Relaxed point defects in TaB2Ni (Cmcm)

Each is one defect in a periodic cell, named by the atoms that it adds and removes. Nearby atoms may have rearranged, and its site needn't be the most stable one. Unless it was free, the lattice is the bulk crystal's, which may come from another functional.

One interstitial H atom (B36HNi18Ta18), relaxed in PBEsol with the lattice free:
73
Lattice="4.961 -7.056 0 0 14.112 0 0 0 9.6268" pbc="T T T"
Ni 3.302 -3.52 0.782
B 1.655 -2.244 0.787
B 4.948 -2.231 0.774
B 1.655 -0.465 0.786
Ta 0.006 1.311 0.789
Ta 3.304 1.311 0.789
Ni 1.655 3.531 0.76
B 3.323 4.825 0.774
B 0 6.604 0.786
B 3.311 6.604 0.786
Ta 1.655 8.382 0.785
Ni 0.008 10.592 0.781
Ni 4.942 -3.528 2.393
Ta 3.316 -1.312 2.393
B 1.655 0.437 2.393
B 4.956 0.476 2.393
B 1.655 2.177 2.393
Ni 3.33 3.528 2.393
H 1.655 3.856 2.393
Ta 4.956 5.744 2.393
Ta 1.655 5.808 2.393
B 3.315 7.532 2.393
B 0.004 9.31 2.393
B 3.307 9.31 2.393
Ni 1.655 10.586 2.393
Ni 3.302 -3.52 4.005
B 1.655 -2.244 4
B 4.948 -2.231 4.013
B 1.655 -0.465 4.001
Ta 0.006 1.311 3.998
Ta 3.304 1.311 3.998
Ni 1.655 3.531 4.026
B 3.323 4.825 4.013
B 0 6.604 4
B 3.311 6.604 4
Ta 1.655 8.382 4.002
Ni 0.008 10.592 4.005
Ni 4.954 -3.53 5.609
Ta 3.311 -1.309 5.604
B 1.655 0.465 5.604
B 1.655 2.247 5.611
Ni 3.318 3.526 5.609
Ta 1.655 5.75 5.599
B 0.003 7.523 5.604
B 3.307 7.523 5.604
B 0.003 9.305 5.604
B 3.308 9.305 5.604
Ni 1.655 10.588 5.608
Ta 0 12.803 5.604
Ni 3.304 -3.518 7.207
B 1.655 -2.237 7.207
B 1.655 -0.454 7.207
Ta 0.002 1.32 7.207
Ta 3.309 1.32 7.207
Ni 1.655 3.542 7.207
B 0.002 4.816 7.207
B 3.308 4.816 7.207
B 0.003 6.6 7.207
B 3.307 6.6 7.207
Ta 1.655 8.375 7.207
Ni 0.007 10.594 7.207
Ni 4.954 -3.53 8.804
Ta 3.311 -1.309 8.809
B 1.655 0.465 8.81
B 1.655 2.247 8.803
Ni 3.318 3.526 8.804
Ta 1.655 5.75 8.814
B 0.003 7.523 8.809
B 3.307 7.523 8.809
B 0.003 9.305 8.81
B 3.308 9.305 8.81
Ni 1.655 10.588 8.805
Ta 0 12.803 8.809
